Relaxed structures from a DFT study of SiCl2 adsorbed on Si(100)-(2×1), with one OH and one H on each dimer, and every OH on the same side of the row

They can include metastable forms and reference structures, such as a clean host or a free molecule. Learned potentials proposed many of the starting structures, and made any amorphous part.

A slab (Cl2H24O4Si57), relaxed in r2SCAN+rVV10 with the first 32 atoms held:
87
Lattice="10.8715 0 0 0 10.8715 0 0 0 32" pbc="T T F"
H 0.806 0.806 5.006
H 6.239 0.804 5
H 1.912 1.912 5.006
H 7.35 1.914 5
H 3.524 3.524 5.006
H 8.957 3.522 5
H 4.63 4.63 5.006
H 10.068 4.632 5
H 0.804 6.239 5
H 6.242 6.242 5.006
H 7.348 7.348 5.006
H 1.914 7.35 5
H 3.522 8.957 5
H 8.959 8.959 5.006
H 4.632 10.068 5
H 10.066 10.066 5.006
Si 0 0 5.928
Si 5.436 0 5.928
Si 2.718 2.718 5.928
Si 8.154 2.718 5.928
Si 0 5.436 5.928
Si 5.436 5.436 5.928
Si 2.718 8.154 5.928
Si 8.154 8.154 5.928
Si 4.077 1.359 7.287
Si 9.513 1.359 7.287
Si 1.359 4.077 7.287
Si 6.795 4.077 7.287
Si 4.077 6.795 7.287
Si 9.513 6.795 7.287
Si 1.359 9.513 7.287
Si 6.795 9.513 7.287
Si 8.133 0.027 8.643
Si 5.46 2.709 8.644
Si 10.847 2.737 8.645
Si 8.168 5.404 8.642
Si 2.699 5.462 8.646
Si 0.036 8.137 8.641
Si 5.41 8.174 8.644
Si 2.729 10.842 8.645
Si 1.343 1.344 9.926
Si 4.087 4.094 9.931
Si 6.774 6.772 9.918
Si 9.535 9.528 9.912
Si 6.799 1.373 10.075
Si 9.505 4.07 10.079
Si 1.376 6.809 10.085
Si 4.062 9.5 10.08
Si 2.746 2.685 11.202
Si 8.202 8.106 11.169
Si 10.86 0.004 11.29
Si 5.412 5.459 11.302
Si 5.422 0.009 11.439
Si 0.012 5.433 11.444
Si 8.15 2.72 11.502
Si 2.726 8.154 11.527
Si 1.44 3.98 12.631
Si 6.89 9.419 12.569
Si 4.014 1.422 12.725
Si 9.467 6.854 12.703
Si 9.56 1.301 12.801
Si 6.719 4.15 12.752
Si 1.298 9.596 12.768
Si 4.113 6.726 12.856
Si 7.694 5.933 13.943
Si 6.031 7.671 13.871
Si 10.37 8.642 13.942
Si 8.61 10.293 13.896
Si 2.213 0.537 13.957
Si 0.518 2.263 13.95
Si 4.931 3.206 13.957
Si 3.156 4.85 13.975
H 5.291 2.804 15.349
H 8.079 5.62 15.348
H 2.588 0.228 15.365
H 10.671 8.271 15.356
O 7.836 10.432 15.398
O 0.124 2.795 15.468
O 2.428 4.99 15.459
O 5.891 8.45 15.451
H 6.537 9.194 15.566
H 0.711 3.487 15.803
Cl 2.999 8.194 15.968
H 2.966 5.419 16.141
H 8.329 10.797 16.14
Cl 5.196 5.941 16.787
Si 4.894 8.095 17

A slab (Cl2H24O4Si57), relaxed in r2SCAN+rVV10 with the first 32 atoms held:
87
Lattice="10.8715 0 0 0 10.8715 0 0 0 32" pbc="T T F"
H 0.806 0.806 5.006
H 6.239 0.804 5
H 1.912 1.912 5.006
H 7.35 1.914 5
H 3.524 3.524 5.006
H 8.957 3.522 5
H 4.63 4.63 5.006
H 10.068 4.632 5
H 0.804 6.239 5
H 6.242 6.242 5.006
H 7.348 7.348 5.006
H 1.914 7.35 5
H 3.522 8.957 5
H 8.959 8.959 5.006
H 4.632 10.068 5
H 10.066 10.066 5.006
Si 0 0 5.928
Si 5.436 0 5.928
Si 2.718 2.718 5.928
Si 8.154 2.718 5.928
Si 0 5.436 5.928
Si 5.436 5.436 5.928
Si 2.718 8.154 5.928
Si 8.154 8.154 5.928
Si 4.077 1.359 7.287
Si 9.513 1.359 7.287
Si 1.359 4.077 7.287
Si 6.795 4.077 7.287
Si 4.077 6.795 7.287
Si 9.513 6.795 7.287
Si 1.359 9.513 7.287
Si 6.795 9.513 7.287
Si 8.132 0.027 8.644
Si 5.459 2.709 8.642
Si 10.848 2.738 8.647
Si 8.169 5.404 8.643
Si 2.697 5.462 8.646
Si 0.035 8.136 8.638
Si 5.41 8.176 8.645
Si 2.728 10.846 8.645
Si 1.342 1.346 9.932
Si 4.082 4.088 9.929
Si 6.774 6.773 9.918
Si 9.537 9.528 9.909
Si 6.799 1.378 10.074
Si 9.505 4.071 10.083
Si 1.37 6.807 10.084
Si 4.063 9.505 10.079
Si 2.744 2.686 11.213
Si 8.208 8.106 11.167
Si 10.857 0.004 11.291
Si 5.408 5.453 11.291
Si 5.422 0.017 11.439
Si 8.151 2.72 11.505
Si 0.009 5.434 11.454
Si 2.718 8.159 11.515
Si 1.442 3.985 12.646
Si 6.909 9.44 12.555
Si 4.013 1.423 12.739
Si 6.713 4.152 12.748
Si 9.465 6.858 12.716
Si 9.56 1.298 12.806
Si 4.108 6.733 12.833
Si 1.294 9.594 12.765
Si 6.026 7.688 13.811
Si 7.675 5.942 13.943
Si 8.606 10.299 13.921
Si 2.21 0.527 13.964
Si 0.517 2.26 13.958
Si 4.93 3.215 13.964
Si 3.16 4.869 13.981
Si 10.371 8.647 13.952
H 2.576 0.195 15.37
H 5.296 2.83 15.359
H 8.014 5.638 15.364
H 10.694 8.27 15.36
O 5.705 8.421 15.367
O 7.827 10.442 15.407
O 0.107 2.781 15.475
O 2.455 5.053 15.467
H 6.328 9.127 15.653
H 0.691 3.462 15.834
Si 3.988 8.342 16.146
H 8.293 10.856 16.141
H 3.001 5.453 16.168
Cl 4.482 6.587 17.335
Cl 4.478 9.883 17.52

A slab (Cl2H24O4Si57), relaxed in r2SCAN+rVV10 with the first 32 atoms held:
87
Lattice="10.8715 0 0 0 10.8715 0 0 0 32" pbc="T T F"
H 0.806 0.806 5.006
H 6.239 0.804 5
H 1.912 1.912 5.006
H 7.35 1.914 5
H 3.524 3.524 5.006
H 8.957 3.522 5
H 4.63 4.63 5.006
H 10.068 4.632 5
H 0.804 6.239 5
H 6.242 6.242 5.006
H 7.348 7.348 5.006
H 1.914 7.35 5
H 3.522 8.957 5
H 8.959 8.959 5.006
H 4.632 10.068 5
H 10.066 10.066 5.006
Si 0 0 5.928
Si 5.436 0 5.928
Si 2.718 2.718 5.928
Si 8.154 2.718 5.928
Si 0 5.436 5.928
Si 5.436 5.436 5.928
Si 2.718 8.154 5.928
Si 8.154 8.154 5.928
Si 4.077 1.359 7.287
Si 9.513 1.359 7.287
Si 1.359 4.077 7.287
Si 6.795 4.077 7.287
Si 4.077 6.795 7.287
Si 9.513 6.795 7.287
Si 1.359 9.513 7.287
Si 6.795 9.513 7.287
Si 8.132 0.024 8.646
Si 5.469 2.698 8.64
Si 10.847 2.74 8.642
Si 8.163 5.416 8.647
Si 2.696 5.462 8.643
Si 0.022 8.143 8.645
Si 5.413 8.174 8.647
Si 2.74 10.838 8.641
Si 1.349 1.341 9.909
Si 4.096 4.09 9.909
Si 6.781 6.79 9.939
Si 9.512 9.52 9.931
Si 6.801 1.363 10.084
Si 9.501 4.074 10.074
Si 1.364 6.809 10.075
Si 4.075 9.505 10.087
Si 2.765 2.674 11.176
Si 8.171 8.134 11.237
Si 10.865 0.009 11.268
Si 5.419 5.439 11.283
Si 10.859 5.451 11.444
Si 8.153 2.722 11.496
Si 2.721 8.149 11.503
Si 5.448 10.861 11.47
Si 1.463 4 12.578
Si 4.024 1.419 12.716
Si 6.726 4.153 12.749
Si 9.451 6.859 12.742
Si 6.876 9.425 12.699
Si 1.282 9.581 12.74
Si 9.558 1.287 12.779
Si 4.126 6.724 12.803
Si 0.571 2.236 13.821
Si 2.235 0.498 13.938
Si 4.937 3.205 13.948
Si 3.173 4.859 13.928
Si 7.655 5.944 13.962
Si 5.949 7.669 13.975
Si 10.369 8.654 13.961
Si 8.624 10.338 13.986
H 2.576 0.185 15.354
H 5.273 2.831 15.354
O 0.285 2.955 15.396
O 2.402 5.003 15.416
H 8.031 5.573 15.357
H 10.748 8.274 15.353
O 5.491 8.129 15.498
O 8.039 10.658 15.492
H 0.909 3.682 15.634
H 6.057 8.776 15.935
H 8.619 0.385 16.02
H 2.897 5.349 16.166
Si 10.234 2.067 16.764
Cl 9.463 3.838 17.608
Cl 1.077 1.742 17.953

A slab (Cl2H24O4Si57), relaxed in r2SCAN+rVV10 with the first 32 atoms held:
87
Lattice="10.8715 0 0 0 10.8715 0 0 0 32" pbc="T T F"
H 0.806 0.806 5.006
H 6.239 0.804 5
H 1.912 1.912 5.006
H 7.35 1.914 5
H 3.524 3.524 5.006
H 8.957 3.522 5
H 4.63 4.63 5.006
H 10.068 4.632 5
H 0.804 6.239 5
H 6.242 6.242 5.006
H 7.348 7.348 5.006
H 1.914 7.35 5
H 3.522 8.957 5
H 8.959 8.959 5.006
H 4.632 10.068 5
H 10.066 10.066 5.006
Si 0 0 5.928
Si 5.436 0 5.928
Si 2.718 2.718 5.928
Si 8.154 2.718 5.928
Si 0 5.436 5.928
Si 5.436 5.436 5.928
Si 2.718 8.154 5.928
Si 8.154 8.154 5.928
Si 4.077 1.359 7.287
Si 9.513 1.359 7.287
Si 1.359 4.077 7.287
Si 6.795 4.077 7.287
Si 4.077 6.795 7.287
Si 9.513 6.795 7.287
Si 1.359 9.513 7.287
Si 6.795 9.513 7.287
Si 8.133 0.028 8.643
Si 5.463 2.703 8.644
Si 10.845 2.74 8.642
Si 8.169 5.408 8.644
Si 2.699 5.462 8.646
Si 0.027 8.139 8.643
Si 5.412 8.17 8.643
Si 2.734 10.846 8.643
Si 1.341 1.348 9.919
Si 4.09 4.09 9.927
Si 6.785 6.782 9.928
Si 9.521 9.528 9.919
Si 6.803 1.372 10.08
Si 9.507 4.072 10.079
Si 1.366 6.804 10.079
Si 4.071 9.503 10.073
Si 2.728 2.703 11.202
Si 8.177 8.136 11.203
Si 10.861 0.008 11.277
Si 5.43 5.439 11.292
Si 5.449 10.858 11.442
Si 8.168 2.711 11.504
Si 10.868 5.441 11.452
Si 2.722 8.153 11.497
Si 4 1.388 12.681
Si 1.423 3.991 12.656
Si 9.451 6.868 12.707
Si 6.884 9.426 12.656
Si 1.288 9.583 12.742
Si 9.577 1.291 12.8
Si 6.771 4.163 12.767
Si 4.141 6.742 12.795
Si 4.891 3.234 13.809
Si 2.22 0.508 13.943
Si 3.157 4.912 13.935
Si 10.365 8.649 13.945
Si 0.531 2.244 13.962
Si 7.673 5.984 13.965
Si 5.959 7.7 13.964
Si 8.622 10.329 13.962
H 2.627 0.156 15.336
H 5.134 2.735 15.292
H 8.118 5.665 15.347
H 10.723 8.26 15.34
O 0.153 2.744 15.494
O 2.569 5.106 15.477
O 5.533 8.231 15.474
O 8.039 10.562 15.498
H 0.699 3.462 15.838
H 8.114 0.576 15.881
H 6.119 8.896 15.854
H 3.224 5.346 16.146
Cl 7.825 2.824 16.291
Si 5.794 2.933 16.938
Cl 5.534 5.056 16.921

A slab (Cl2H24O4Si57), relaxed in r2SCAN+rVV10 with the first 32 atoms held:
87
Lattice="10.8715 0 0 0 10.8715 0 0 0 32" pbc="T T F"
H 0.806 0.806 5.006
H 6.239 0.804 5
H 1.912 1.912 5.006
H 7.35 1.914 5
H 3.524 3.524 5.006
H 8.957 3.522 5
H 4.63 4.63 5.006
H 10.068 4.632 5
H 0.804 6.239 5
H 6.242 6.242 5.006
H 7.348 7.348 5.006
H 1.914 7.35 5
H 3.522 8.957 5
H 8.959 8.959 5.006
H 4.632 10.068 5
H 10.066 10.066 5.006
Si 0 0 5.928
Si 5.436 0 5.928
Si 2.718 2.718 5.928
Si 8.154 2.718 5.928
Si 0 5.436 5.928
Si 5.436 5.436 5.928
Si 2.718 8.154 5.928
Si 8.154 8.154 5.928
Si 4.077 1.359 7.287
Si 9.513 1.359 7.287
Si 1.359 4.077 7.287
Si 6.795 4.077 7.287
Si 4.077 6.795 7.287
Si 9.513 6.795 7.287
Si 1.359 9.513 7.287
Si 6.795 9.513 7.287
Si 8.13 0.025 8.644
Si 5.453 2.705 8.646
Si 10.848 2.739 8.645
Si 8.177 5.411 8.64
Si 2.697 5.459 8.646
Si 0.029 8.13 8.641
Si 5.411 8.178 8.645
Si 2.737 10.846 8.641
Si 1.354 1.35 9.919
Si 4.076 4.086 9.937
Si 6.794 6.791 9.913
Si 9.521 9.514 9.912
Si 6.79 1.367 10.075
Si 9.511 4.078 10.082
Si 1.366 6.797 10.085
Si 4.069 9.512 10.083
Si 2.719 2.7 11.235
Si 8.176 8.135 11.212
Si 0.005 10.858 11.247
Si 5.442 5.45 11.258
Si 5.428 0.01 11.467
Si 8.148 2.72 11.478
Si 0.008 5.433 11.476
Si 2.72 8.153 11.499
Si 9.579 1.287 12.717
Si 3.995 1.424 12.739
Si 1.424 3.982 12.709
Si 6.725 4.152 12.737
Si 9.45 6.859 12.721
Si 6.871 9.432 12.659
Si 4.169 6.748 12.762
Si 1.289 9.581 12.75
Si 3.227 4.917 13.913
Si 7.661 5.944 13.941
Si 10.343 8.667 13.933
Si 8.621 10.363 13.913
Si 2.203 0.507 13.964
Si 0.48 2.212 13.967
Si 4.934 3.215 13.957
Si 5.981 7.688 13.965
H 8.046 5.581 15.341
H 2.582 0.141 15.362
H 5.294 2.854 15.358
H 10.651 8.311 15.352
O 8.028 10.697 15.436
O 10.855 2.591 15.496
O 5.636 8.198 15.501
H 0.151 3.506 15.779
H 6.18 8.925 15.823
O 0.715 5.276 15.929
H 8.565 0.399 15.992
Si 2.342 5.57 15.969
Cl 2.562 7.574 16.346
H 0.14 5.918 16.359
Cl 3.141 4.537 17.551

A slab (Cl2H24O4Si57), relaxed in r2SCAN+rVV10 with the first 32 atoms held:
87
Lattice="10.8715 0 0 0 10.8715 0 0 0 32" pbc="T T F"
H 0.806 0.806 5.006
H 6.239 0.804 5
H 1.912 1.912 5.006
H 7.35 1.914 5
H 3.524 3.524 5.006
H 8.957 3.522 5
H 4.63 4.63 5.006
H 10.068 4.632 5
H 0.804 6.239 5
H 6.242 6.242 5.006
H 7.348 7.348 5.006
H 1.914 7.35 5
H 3.522 8.957 5
H 8.959 8.959 5.006
H 4.632 10.068 5
H 10.066 10.066 5.006
Si 0 0 5.928
Si 5.436 0 5.928
Si 2.718 2.718 5.928
Si 8.154 2.718 5.928
Si 0 5.436 5.928
Si 5.436 5.436 5.928
Si 2.718 8.154 5.928
Si 8.154 8.154 5.928
Si 4.077 1.359 7.287
Si 9.513 1.359 7.287
Si 1.359 4.077 7.287
Si 6.795 4.077 7.287
Si 4.077 6.795 7.287
Si 9.513 6.795 7.287
Si 1.359 9.513 7.287
Si 6.795 9.513 7.287
Si 8.132 0.024 8.644
Si 5.458 2.696 8.642
Si 10.848 2.742 8.645
Si 8.169 5.419 8.645
Si 2.695 5.459 8.645
Si 0.028 8.13 8.641
Si 5.412 8.177 8.646
Si 2.741 10.846 8.642
Si 1.361 1.355 9.916
Si 4.075 4.074 9.92
Si 6.786 6.795 9.932
Si 9.521 9.514 9.913
Si 6.792 1.36 10.08
Si 9.509 4.084 10.076
Si 1.363 6.8 10.085
Si 4.075 9.51 10.085
Si 2.731 2.699 11.232
Si 8.173 8.15 11.231
Si 0.017 10.858 11.237
Si 5.425 5.428 11.252
Si 8.148 2.727 11.472
Si -0.001 5.44 11.475
Si 2.722 8.154 11.496
Si 5.434 10.87 11.481
Si 9.588 1.293 12.695
Si 4.011 1.425 12.738
Si 1.431 3.995 12.694
Si 6.717 4.145 12.736
Si 9.448 6.872 12.733
Si 6.876 9.434 12.704
Si 1.298 9.588 12.747
Si 4.134 6.707 12.751
Si 0.491 2.22 13.931
Si 5.956 7.636 13.929
Si 8.661 10.38 13.918
Si 2.211 0.521 13.953
Si 4.931 3.215 13.955
Si 3.191 4.902 13.966
Si 7.66 5.933 13.951
Si 10.37 8.665 13.953
H 8.03 5.566 15.348
H 2.562 0.188 15.363
H 5.303 2.843 15.352
H 10.718 8.306 15.361
O 10.81 2.609 15.452
O 2.612 5.19 15.492
O 8.139 10.834 15.452
H 8.699 0.587 15.925
H 2.92 5.986 15.944
H 0.493 3.209 15.962
Si 5.369 8.518 16.015
H 6.482 10.461 15.962
O 5.576 10.118 16.11
Cl 3.337 8.259 16.355
Cl 6.354 7.546 17.536

A slab (Cl2H24O4Si57), relaxed in r2SCAN+rVV10 with the first 32 atoms held:
87
Lattice="10.8715 0 0 0 10.8715 0 0 0 32" pbc="T T F"
H 0.806 0.806 5.006
H 6.239 0.804 5
H 1.912 1.912 5.006
H 7.35 1.914 5
H 3.524 3.524 5.006
H 8.957 3.522 5
H 4.63 4.63 5.006
H 10.068 4.632 5
H 0.804 6.239 5
H 6.242 6.242 5.006
H 7.348 7.348 5.006
H 1.914 7.35 5
H 3.522 8.957 5
H 8.959 8.959 5.006
H 4.632 10.068 5
H 10.066 10.066 5.006
Si 0 0 5.928
Si 5.436 0 5.928
Si 2.718 2.718 5.928
Si 8.154 2.718 5.928
Si 0 5.436 5.928
Si 5.436 5.436 5.928
Si 2.718 8.154 5.928
Si 8.154 8.154 5.928
Si 4.077 1.359 7.287
Si 9.513 1.359 7.287
Si 1.359 4.077 7.287
Si 6.795 4.077 7.287
Si 4.077 6.795 7.287
Si 9.513 6.795 7.287
Si 1.359 9.513 7.287
Si 6.795 9.513 7.287
Si 8.129 0.022 8.642
Si 5.456 2.693 8.643
Si 10.85 2.742 8.644
Si 8.171 5.421 8.646
Si 2.695 5.458 8.643
Si 0.025 8.13 8.641
Si 5.414 8.177 8.647
Si 2.744 10.848 8.643
Si 1.365 1.36 9.916
Si 4.072 4.073 9.921
Si 6.792 6.802 9.935
Si 9.514 9.511 9.912
Si 6.785 1.35 10.081
Si 9.51 4.083 10.074
Si 1.365 6.799 10.081
Si 4.08 9.513 10.087
Si 2.728 2.704 11.245
Si 5.432 5.426 11.242
Si 8.166 8.161 11.248
Si 0.015 10.857 11.222
Si 8.147 2.716 11.457
Si 0.003 5.44 11.47
Si 2.725 8.155 11.489
Si 5.434 10.863 11.5
Si 9.579 1.279 12.675
Si 1.426 4.005 12.71
Si 6.715 4.127 12.718
Si 4.137 6.703 12.738
Si 9.457 6.871 12.727
Si 1.287 9.581 12.73
Si 4.003 1.42 12.751
Si 6.888 9.448 12.751
Si 2.176 0.523 13.937
Si 0.464 2.223 13.913
Si 7.677 5.901 13.923
Si 5.978 7.607 13.915
Si 4.929 3.216 13.953
Si 3.198 4.914 13.968
Si 10.372 8.662 13.953
Si 8.678 10.395 13.963
H 8.035 5.528 15.322
H 10.752 8.291 15.349
H 2.466 0.185 15.359
O 10.775 2.595 15.438
H 5.311 2.854 15.352
O 8.24 0.009 15.484
O 2.663 5.285 15.488
H 8.788 0.693 15.882
H 0.444 3.206 15.948
H 3.217 5.918 15.975
Si 5.553 8.166 16.131
Cl 4.966 10.121 16.351
O 4.369 7.19 16.741
Cl 7.221 7.939 17.314
H 4.173 7.284 17.679
